Relaxed surfaces of SrBiCuS3 (Cmcm)

Miller indices refer to the conventional cell with roughly a = 4.0 Å, b = 13.1 Å, c = 10.5 Å. A slab's termination, or an adsorbate's site, needn't be the most stable one. Unless it was free, the lattice is the bulk crystal's, which may come from another functional.

A (001) slab (2 Bi, 2 Cu, 6 S and 2 Sr atoms), relaxed in r2SCAN with the first 5 atoms held:
12
Lattice="3.9941 0 0 1.9971 6.5068 0 0 0 24.0206" pbc="T T F"
Bi 0 0 10.322
S 3.994 4.668 11.077
S 3.994 0.987 12.944
Sr 1.997 3.234 12.944
Cu 3.994 6.104 12.944
S 1.997 5.592 7.436
Cu 1.997 0.125 7.828
Sr 3.994 3.603 8.303
S 1.997 1.803 9.335
S 3.994 4.644 14.634
Bi 3.994 0.122 15.598
S 1.997 1.829 15.857

A (130) slab (8 Bi, 8 Cu, 24 S and 8 Sr atoms), relaxed in r2SCAN:
48
Lattice="8.8449 0 0 0 10.4881 0 0 0 26.6075" pbc="T T F"
S 2.647 2.622 8.142
Cu 4.929 2.622 8.148
Sr 8.555 2.622 8.38
S 6.171 0.773 8.575
S 6.171 4.471 8.575
Bi 3.628 0.053 8.983
Bi 3.628 5.191 8.983
S 0.672 5.96 9.119
S 0.672 9.773 9.119
Cu 1.908 7.866 9.423
Sr 7.207 7.866 9.545
S 4.192 7.866 9.59
Cu 2.419 2.622 10.524
Sr 5.959 2.622 11.121
S 0.11 2.622 11.227
S 3.52 0.721 11.49
S 3.52 4.523 11.49
Bi 0.636 5.373 11.713
Bi 0.636 10.359 11.713
S 6.881 6.016 11.986
S 6.881 9.716 11.986
S 1.469 7.866 12.581
Sr 4.492 7.866 12.559
Cu 7.933 7.866 13.004
Cu 8.508 2.622 13.603
Sr 3.104 2.622 14.048
S 6.127 2.622 14.026
S 0.716 0.772 14.622
S 0.716 4.472 14.622
Bi 6.96 0.129 14.895
Bi 6.96 5.115 14.895
S 4.077 5.965 15.117
S 4.077 9.767 15.117
S 7.487 7.866 15.381
Sr 1.638 7.866 15.486
Cu 5.177 7.866 16.084
S 3.404 2.622 17.017
Sr 0.39 2.622 17.063
Cu 5.688 2.622 17.185
S 6.925 0.716 17.489
S 6.925 4.529 17.489
Bi 3.969 5.297 17.625
Bi 3.969 10.435 17.625
S 1.425 6.017 18.032
S 1.425 9.715 18.032
Sr 7.886 7.866 18.228
Cu 2.668 7.866 18.459
S 4.95 7.866 18.466

A (132) slab (8 Bi, 8 Cu, 24 S and 8 Sr atoms), relaxed in r2SCAN with the first 24 atoms held:
48
Lattice="8.8449 0 0 -3.434 12.0223 0 0 0 27.0886" pbc="T T F"
Sr 7.166 3.637 11.611
S 4.16 3.663 11.564
S 0 11.74 11.699
Cu 1.785 3.405 12.025
S 0.729 5.51 12.089
Bi 0.729 0.266 12.263
Bi 3.434 6.277 12.263
S 6.139 7.045 12.436
Cu 5.083 9.149 12.501
S 6.868 0.815 12.827
Sr -0.298 8.917 12.915
S 2.708 8.891 12.961
S 1.454 2.227 14.127
Sr 4.461 2.201 14.174
S -2.706 10.303 14.262
Cu 7.924 1.969 14.588
S 6.868 4.073 14.652
Bi 0.729 4.841 14.826
Bi 3.434 10.852 14.826
S 3.434 5.609 15
Cu 2.378 7.713 15.064
S 0.729 11.401 15.39
S 0.003 7.455 15.525
Sr 5.841 7.481 15.478
S 2.956 4.068 7.825
Cu 4.522 5.354 8.857
S 6.769 5.089 9.024
Sr 0.875 5.717 9.142
Bi 3.131 2.258 9.528
S 3.368 7.204 9.668
Bi 6.248 7.552 9.815
S -0.045 8.559 9.787
S 0.654 2.305 10.255
Sr 2.392 10.166 10.446
Cu -1.252 10.404 10.379
S 5.326 10.383 10.451
S 7.681 0.735 16.638
Sr 1.771 0.952 16.642
Cu 5.415 0.714 16.709
S 3.508 8.813 16.834
S 4.208 2.559 17.302
Bi 6.759 3.566 17.273
S 0.795 3.915 17.42
Bi 1.032 8.861 17.56
Sr 3.288 5.401 17.946
S 6.238 6.029 18.065
Cu -0.359 5.764 18.232
S 1.206 7.051 19.264

A (023) slab (16 Bi, 16 Cu, 48 S and 16 Sr atoms), relaxed in r2SCAN with the first 38 atoms held:
96
Lattice="7.9882 0 0 1.9971 22.1595 0 0 0 27.7187" pbc="T T F"
S 3.994 13.574 12.017
S 7.988 13.574 12.017
S 3.994 17.701 12.114
S 7.988 17.701 12.114
S 3.994 6.994 12.314
S 7.988 6.994 12.314
S 1.997 10.201 12.325
S 5.991 10.201 12.325
Bi 1.997 19.678 12.319
Bi 5.991 19.678 12.319
S 3.994 21.654 12.525
S 7.988 21.654 12.525
S 1.997 3.622 12.622
S 5.991 3.622 12.622
Sr 1.997 15.554 13.08
Sr 5.991 15.554 13.08
Cu 3.994 4.846 13.28
Cu 7.988 4.846 13.28
Bi 3.994 11.464 13.859
Bi 7.988 11.464 13.859
Cu 3.994 18.082 14.439
Cu 7.988 18.082 14.439
Sr 1.997 7.373 14.638
Sr 5.991 7.373 14.638
S 1.997 19.306 15.096
S 5.991 19.306 15.096
S 3.994 1.273 15.194
S 7.988 1.273 15.194
Bi 1.997 3.25 15.399
Bi 5.991 3.25 15.399
S 1.997 12.726 15.394
S 5.991 12.726 15.394
S 3.994 15.933 15.404
S 7.988 15.933 15.404
S 3.994 5.226 15.605
S 7.988 5.226 15.605
S 3.994 9.354 15.702
S 7.988 9.354 15.702
Bi 1.999 22.142 8.054
Cu 4.014 6.53 8.596
Cu 7.995 6.555 8.58
S 2.016 7.687 8.665
S 5.998 7.694 8.659
S 1.957 11.643 9.019
S 5.955 11.645 9.017
S 5.977 15.594 9.14
S 1.911 1.062 9.225
S 6.076 1.06 9.214
S 3.997 4.33 9.249
S 7.997 4.366 9.226
S 1.992 15.62 9.2
Bi 3.827 13.62 9.268
Bi 7.83 13.592 9.263
Sr 4.024 17.739 9.252
Sr 7.955 17.733 9.254
S 1.996 19.811 9.348
S 5.994 19.864 9.323
Sr 8.002 9.341 10.147
Sr 4.014 9.332 10.158
Cu 4.543 21.287 10.314
Cu 7.443 21.288 10.321
Bi 1.992 5.641 10.566
Bi 6.014 5.618 10.573
Cu 2.337 12.182 11.181
Cu 6.326 12.186 11.18
Sr 4 1.903 11.28
Sr 7.982 1.673 11.511
Sr 4.001 21.254 16.208
Sr 7.982 21.024 16.438
Cu 1.657 10.745 16.538
Cu 5.656 10.742 16.538
Bi 5.968 17.309 17.146
Bi 2.002 17.286 17.153
Cu 4.54 1.64 17.398
Cu 7.44 1.64 17.405
Sr 3.98 13.587 17.572
Sr 7.969 13.595 17.561
S 1.998 3.117 18.37
S 5.989 3.063 18.396
Sr 4.027 5.194 18.464
Sr 7.959 5.189 18.467
S 2.002 7.308 18.518
Bi 4.152 9.335 18.456
Bi 8.155 9.307 18.45
S 3.986 18.561 18.493
S 7.985 18.597 18.47
S 2.083 21.865 18.494
S 5.906 21.867 18.504
S 6.005 7.333 18.579
S 2.038 11.284 18.7
S 6.027 11.282 18.702
S 1.978 15.24 19.054
S 5.985 15.233 19.06
Cu 3.988 16.372 19.139
Cu 7.969 16.397 19.123
Bi 1.995 0.786 19.665
